Relaxed structures: Au(111) on HfC(001) (rock salt structure)

The metal film is strained to fit the substrate, and the learned potential PET-MAD placed it. DFT then relaxed the substrate's upper half and the film's two nearest planes, with the rest of the film rigid.

The substrate's slab alone (40 C and 40 Hf atoms), relaxed in r2SCAN+rVV10:
80
Lattice="3.2741 9.8222 0 -9.8222 3.2741 0 0 0 27.7296" pbc="T T F"
C -4.911 1.636 5.5
C -1.637 1.636 5.5
C -8.185 4.911 5.5
C -4.911 4.911 5.5
C -1.637 4.911 5.5
C 1.637 4.911 5.5
C -4.911 8.185 5.5
C -1.637 8.185 5.5
C 1.637 8.185 5.5
C -4.911 11.459 5.5
Hf 0 0 5.581
Hf -6.548 3.274 5.581
Hf -3.274 3.274 5.581
Hf 0 3.274 5.581
Hf -6.548 6.548 5.581
Hf -3.274 6.548 5.581
Hf 0 6.548 5.581
Hf -6.548 9.822 5.581
Hf -3.274 9.822 5.581
Hf 0 9.822 5.581
C 0 0 7.819
Hf -4.911 1.637 7.819
Hf -1.637 1.637 7.819
C -6.548 3.274 7.819
C -3.274 3.274 7.819
C 0 3.274 7.819
Hf -8.185 4.911 7.819
Hf -4.911 4.911 7.819
Hf -1.637 4.911 7.819
Hf 1.637 4.911 7.819
C -6.548 6.548 7.819
C -3.274 6.548 7.819
C 0 6.548 7.819
Hf -4.911 8.185 7.819
Hf -1.637 8.185 7.819
Hf 1.637 8.185 7.819
C -6.548 9.822 7.819
C -3.274 9.822 7.819
C 0 9.822 7.819
Hf -4.911 11.459 7.819
Hf 0 0 10.106
C -4.911 1.637 10.132
C -1.637 1.637 10.132
Hf -6.548 3.274 10.106
Hf -3.274 3.274 10.106
Hf 0 3.274 10.106
C -8.185 4.911 10.132
C -4.911 4.911 10.132
C -1.637 4.911 10.132
C 1.637 4.911 10.132
Hf -6.548 6.548 10.106
Hf -3.274 6.548 10.106
Hf 0 6.548 10.106
C -4.911 8.185 10.132
C -1.637 8.185 10.132
C 1.637 8.185 10.132
Hf -6.548 9.822 10.106
Hf -3.274 9.822 10.106
Hf 0 9.822 10.106
C -4.911 11.459 10.132
C 0 0 12.433
Hf -4.911 1.637 12.357
Hf -1.637 1.637 12.357
C -6.548 3.274 12.433
C -3.274 3.274 12.433
C 0 3.274 12.433
Hf -8.185 4.911 12.357
Hf -4.911 4.911 12.357
Hf -1.637 4.911 12.357
Hf 1.637 4.911 12.357
C -6.548 6.548 12.433
C -3.274 6.548 12.433
C 0 6.548 12.433
Hf -4.911 8.185 12.357
Hf -1.637 8.185 12.357
Hf 1.637 8.185 12.357
C -6.548 9.822 12.433
C -3.274 9.822 12.433
C 0 9.822 12.433
Hf -4.911 11.459 12.357

The strained film alone (60 Au atoms), relaxed in r2SCAN+rVV10:
60
Lattice="3.2741 9.8222 0 -9.8222 3.2741 0 0 0 27.7296" pbc="T T F"
Au -0.06 1.376 14.598
Au -2.461 2.904 14.598
Au -7.481 3.122 14.598
Au 0.158 4.213 14.598
Au -4.862 4.431 14.598
Au -2.242 5.741 14.598
Au -7.263 5.959 14.598
Au 0.377 7.051 14.598
Au -4.643 7.269 14.598
Au -2.024 8.579 14.598
Au -7.044 8.797 14.598
Au 0.595 9.888 14.598
Au -4.425 10.107 14.598
Au -1.806 11.416 14.598
Au -6.826 11.634 14.598
Au -1.725 1.43 17.032
Au 0.895 2.74 17.032
Au -4.126 2.958 17.032
Au -9.146 3.176 17.032
Au -1.506 4.267 17.032
Au -6.527 4.486 17.032
Au 1.113 5.577 17.032
Au -3.907 5.795 17.032
Au -1.288 7.105 17.032
Au -6.308 7.323 17.032
Au 1.331 8.415 17.032
Au -3.689 8.633 17.032
Au -1.07 9.943 17.032
Au -6.09 10.161 17.032
Au -3.471 11.47 17.032
Au -3.389 1.49 19.405
Au -0.769 2.8 19.405
Au -5.79 3.018 19.405
Au -3.17 4.328 19.405
Au -8.191 4.546 19.405
Au -0.551 5.637 19.405
Au -5.571 5.856 19.405
Au 2.068 6.947 19.405
Au -2.952 7.165 19.405
Au -7.972 7.383 19.405
Au -0.333 8.475 19.405
Au -5.353 8.693 19.405
Au 2.286 9.785 19.405
Au -2.734 10.003 19.405
Au -5.135 11.531 19.405
Au -0.042 1.345 21.772
Au -2.443 2.873 21.772
Au -7.463 3.091 21.772
Au 0.176 4.182 21.772
Au -4.844 4.4 21.772
Au -2.225 5.71 21.772
Au -7.245 5.928 21.772
Au 0.395 7.02 21.772
Au -4.626 7.238 21.772
Au -2.006 8.548 21.772
Au -7.027 8.766 21.772
Au 0.613 9.857 21.772
Au -4.407 10.076 21.772
Au -1.788 11.385 21.772
Au -6.808 11.604 21.772
